Relaxed structures: R-3m RbDyO2(10-14) on P2/c InTaO4(110)

3 cells of RbDyO2(10-14) on 2 of InTaO4(110), with [20-2-1] along [1-10]; the film is strained by −0.1% and −1.6% in the plane and +0.8% along its normal. The learned potential PET-MAD placed the film on the substrate, for up to three pairs of terminations. DFT then relaxed up to 6 Å on each side of the interface, with the rest of the substrate held and the rest of the film rigid, and the same atoms of each slab alone.

The interface (24 Dy, 20 In, 128 O, 24 Rb and 20 Ta atoms), relaxed in r2SCAN+rVV10:
216
Lattice="-0.1122 7.5374 0 -10.3241 0 0 0 0 53.76" pbc="T T F"
O -8.974 1.103 7.307
O -3.812 1.103 7.307
O -8.515 4.595 7.365
O -3.353 4.595 7.365
In -8.726 6.629 7.945
In -3.564 6.629 7.945
Ta -8.996 2.865 8.029
Ta -3.834 2.865 8.029
O -5.554 3.23 8.449
O -0.392 3.23 8.449
O -6.874 7.229 8.577
O -1.712 7.229 8.577
O -8.117 2.599 9.654
O -2.955 2.599 9.654
O -9.749 6.267 9.753
O -4.587 6.267 9.753
Ta -6.271 7.185 10.312
Ta -1.109 7.185 10.312
In -6.273 3.436 10.376
In -1.111 3.436 10.376
O -5.437 1.384 10.559
O -0.275 1.384 10.559
O -7.209 5.309 10.585
O -2.047 5.309 10.585
O -7.823 0.034 11.358
O -2.661 0.034 11.358
O -9.64 3.963 11.425
O -4.478 3.963 11.425
In -8.837 1.865 11.637
In -3.675 1.865 11.637
Ta -8.861 5.675 11.619
Ta -3.699 5.675 11.619
O -5.333 6.632 12.156
O -0.171 6.632 12.156
O -7.071 2.865 12.322
O -1.909 2.865 12.322
O -8.115 5.548 13.349
O -2.953 5.548 13.349
O -9.806 1.784 13.507
O -4.644 1.784 13.507
Ta -6.284 2.767 14.04
Ta -1.122 2.767 14.04
In -6.34 6.556 14.023
In -1.178 6.556 14.023
O -5.534 4.492 14.232
O -0.372 4.492 14.232
O -7.225 0.878 14.264
O -2.063 0.878 14.264
O -7.925 3.117 15.102
O -2.763 3.117 15.102
O -9.728 7.04 15.134
O -4.566 7.04 15.134
Ta -8.865 1.229 15.326
Ta -3.703 1.229 15.326
In -8.921 4.977 15.343
In -3.759 4.977 15.343
O -5.344 2.212 15.859
O -0.181 2.212 15.859
O -7.147 5.985 16.017
O -1.985 5.985 16.017
O -8.115 1.113 17.059
O -2.953 1.113 17.059
O -9.918 4.886 17.217
O -4.756 4.886 17.217
In -6.34 2.121 17.732
In -1.178 2.121 17.732
Ta -6.397 5.87 17.749
Ta -1.234 5.87 17.749
O -5.534 0.058 17.941
O -0.372 0.058 17.941
O -7.337 3.981 17.974
O -2.175 3.981 17.974
O -9.728 2.606 18.844
O -4.566 2.606 18.844
O -8.037 6.22 18.811
O -2.875 6.22 18.811
Ta -8.977 4.332 19.036
Ta -3.816 4.332 19.036
In -8.921 0.543 19.052
In -3.759 0.543 19.052
O -5.456 5.315 19.568
O -0.294 5.315 19.568
O -7.147 1.551 19.726
O -1.985 1.551 19.726
O -8.172 4.23 20.724
O -3.087 4.234 20.765
O -9.945 0.458 20.926
O -4.766 0.419 20.969
In -1.309 5.242 21.411
In -6.383 5.264 21.428
Ta -6.389 1.388 21.453
Ta -1.264 1.399 21.473
O -0.505 3.133 21.626
O -5.622 3.109 21.665
O -7.445 7.065 21.711
O -2.307 7.08 21.723
O -8.038 1.758 22.504
O -2.909 1.792 22.519
O -9.876 5.71 22.53
In -9.012 3.62 22.608
O -4.667 5.718 22.67
In -3.878 3.645 22.764
Ta -9.111 7.435 22.774
Ta -3.897 7.466 22.904
O -0.325 0.864 23.345
O -7.219 4.555 23.264
O -5.49 0.818 23.435
O -2.069 4.565 23.355
O -8.508 7.343 24.513
O -3.075 7.436 24.545
O -9.659 3.795 24.572
O -4.686 3.638 24.733
Ta -6.442 4.181 24.902
Ta -1.066 4.251 24.896
In -6.599 0.54 25.252
In -1.065 0.548 25.356
O -7.337 2.675 25.55
O -1.734 2.71 25.702
O -6.454 5.863 25.663
O -1.049 5.89 25.763
Rb -4.152 5.974 26.891
O -10.156 0.92 27.029
Rb -8.688 5.994 27.117
O -6.422 0.798 27.288
Dy -8.229 2.38 27.739
O -3.017 0.816 27.821
Dy -4.698 2.264 27.947
Dy -1.404 2.303 27.999
O -6.495 3.693 28.143
O -9.94 3.72 28.203
O -3.068 3.752 28.275
Rb -1.371 6.066 28.298
O -8.207 2.18 29.995
Rb -6.511 7.264 29.955
O -4.803 2.21 30.122
O -1.307 2.205 30.24
Dy -6.509 3.739 30.422
Dy -9.915 3.703 30.49
Dy -3.075 3.736 30.535
Rb -3.214 7.498 30.515
Rb -9.887 7.46 30.561
O -8.236 5.184 30.767
O -4.785 5.168 30.788
O -1.326 5.174 30.803
O -9.939 3.74 32.8
O -6.497 3.74 32.8
O -3.056 3.74 32.8
Rb -8.172 1.467 33.063
Rb -4.73 1.467 33.063
Rb -1.289 1.467 33.063
Dy -8.228 5.236 33.063
Dy -4.786 5.236 33.063
Dy -1.345 5.236 33.063
O -9.958 6.732 33.327
O -6.517 6.732 33.327
O -3.075 6.732 33.327
O -8.241 5.303 35.373
O -4.8 5.303 35.373
O -1.359 5.303 35.373
Rb -9.916 3.03 35.636
Rb -6.474 3.03 35.636
Rb -3.033 3.03 35.636
Dy -9.972 6.799 35.636
Dy -6.53 6.799 35.636
Dy -3.089 6.799 35.636
O -8.148 0.757 35.9
O -4.707 0.757 35.9
O -1.266 0.757 35.9
O -9.985 6.866 37.946
O -6.544 6.866 37.946
O -3.103 6.866 37.946
Dy -8.162 0.824 38.209
Dy -4.721 0.824 38.209
Dy -1.279 0.824 38.209
Rb -8.218 4.593 38.209
Rb -4.777 4.593 38.209
Rb -1.335 4.593 38.209
O -9.892 2.32 38.473
O -6.451 2.32 38.473
O -3.01 2.32 38.473
O -8.176 0.891 40.519
O -4.734 0.891 40.519
O -1.293 0.891 40.519
Dy -9.906 2.387 40.783
Dy -6.465 2.387 40.783
Dy -3.023 2.387 40.783
Rb -9.962 6.155 40.783
Rb -6.521 6.155 40.783
Rb -3.079 6.155 40.783
O -8.195 3.882 41.046
O -4.753 3.882 41.046
O -1.312 3.882 41.046
O -9.907 2.434 43.083
O -6.466 2.434 43.083
O -3.024 2.434 43.083
Rb -8.147 0.222 43.39
Rb -4.705 0.222 43.39
Rb -1.264 0.222 43.39
Dy -8.193 3.884 43.386
Dy -4.752 3.884 43.386
Dy -1.311 3.884 43.386
O -9.92 5.419 43.609
O -6.479 5.419 43.609
O -3.037 5.419 43.609
O -8.195 4.016 45.672
O -4.753 4.016 45.672
O -1.312 4.016 45.672
Dy -9.924 5.581 45.787
Dy -6.483 5.581 45.787
Dy -3.041 5.581 45.787
O -8.203 6.971 46.06
O -4.762 6.971 46.06
O -1.32 6.971 46.06
Rb -9.877 1.768 46.372
Rb -6.436 1.768 46.372
Rb -2.994 1.768 46.372

The strained slab of R-3m RbDyO2(10-14) alone (24 Dy, 48 O and 24 Rb atoms), relaxed in r2SCAN+rVV10:
96
Lattice="-0.1122 7.5374 0 -10.3241 0 0 0 0 32" pbc="T T F"
Rb -8.273 5.769 6.629
Rb -4.831 5.769 6.632
Rb -1.39 5.768 6.636
O -9.943 0.579 6.893
O -6.501 0.579 6.892
O -3.06 0.579 6.893
Dy -8.224 1.969 7.169
Dy -4.783 1.969 7.169
Dy -1.341 1.969 7.169
O -9.952 3.522 7.272
O -6.51 3.522 7.271
O -3.069 3.521 7.272
O -8.227 2.123 9.327
O -4.786 2.123 9.327
O -1.344 2.123 9.327
Dy -9.954 3.664 9.559
Dy -6.513 3.664 9.559
Dy -3.072 3.664 9.559
Rb -10.003 7.329 9.567
Rb -6.562 7.329 9.566
Rb -3.12 7.328 9.566
O -8.24 5.111 9.833
O -4.798 5.111 9.833
O -1.357 5.111 9.832
O -9.954 3.67 11.879
O -6.512 3.67 11.879
O -3.071 3.67 11.879
Rb -8.187 1.397 12.142
Rb -4.745 1.397 12.142
Rb -1.304 1.397 12.142
Dy -8.243 5.166 12.142
Dy -4.801 5.166 12.142
Dy -1.36 5.166 12.142
O -9.973 6.662 12.405
O -6.532 6.662 12.405
O -3.09 6.662 12.405
O -8.256 5.233 14.452
O -4.815 5.233 14.452
O -1.374 5.233 14.452
Rb -9.931 2.96 14.715
Rb -6.489 2.96 14.715
Rb -3.048 2.96 14.715
Dy -9.987 6.729 14.715
Dy -6.545 6.729 14.715
Dy -3.104 6.729 14.715
O -8.163 0.687 14.979
O -4.722 0.687 14.979
O -1.281 0.687 14.979
O -10 6.796 17.025
O -6.559 6.796 17.025
O -3.117 6.796 17.025
Dy -8.177 0.754 17.289
Dy -4.736 0.754 17.289
Dy -1.294 0.754 17.289
Rb -8.233 4.523 17.288
Rb -4.792 4.523 17.288
Rb -1.351 4.523 17.288
O -9.907 2.25 17.552
O -6.466 2.25 17.552
O -3.025 2.25 17.552
O -8.191 0.821 19.599
O -4.749 0.821 19.599
O -1.308 0.821 19.599
Dy -9.921 2.317 19.862
Dy -6.48 2.317 19.862
Dy -3.038 2.317 19.862
Rb -9.977 6.085 19.862
Rb -6.536 6.085 19.862
Rb -3.094 6.085 19.862
O -8.21 3.813 20.125
O -4.769 3.813 20.125
O -1.327 3.813 20.125
O -9.922 2.364 22.162
O -6.481 2.364 22.162
O -3.039 2.364 22.162
Rb -8.162 0.152 22.469
Rb -4.72 0.152 22.469
Rb -1.279 0.152 22.469
Dy -8.208 3.814 22.465
Dy -4.767 3.814 22.465
Dy -1.326 3.814 22.465
O -9.935 5.349 22.688
O -6.494 5.349 22.688
O -3.052 5.349 22.688
O -8.21 3.947 24.751
O -4.769 3.947 24.751
O -1.327 3.947 24.751
Dy -9.939 5.512 24.867
Dy -6.498 5.512 24.867
Dy -3.056 5.512 24.867
O -8.218 6.901 25.139
O -4.777 6.901 25.139
O -1.335 6.901 25.139
Rb -9.892 1.698 25.451
Rb -6.451 1.698 25.451
Rb -3.009 1.698 25.451
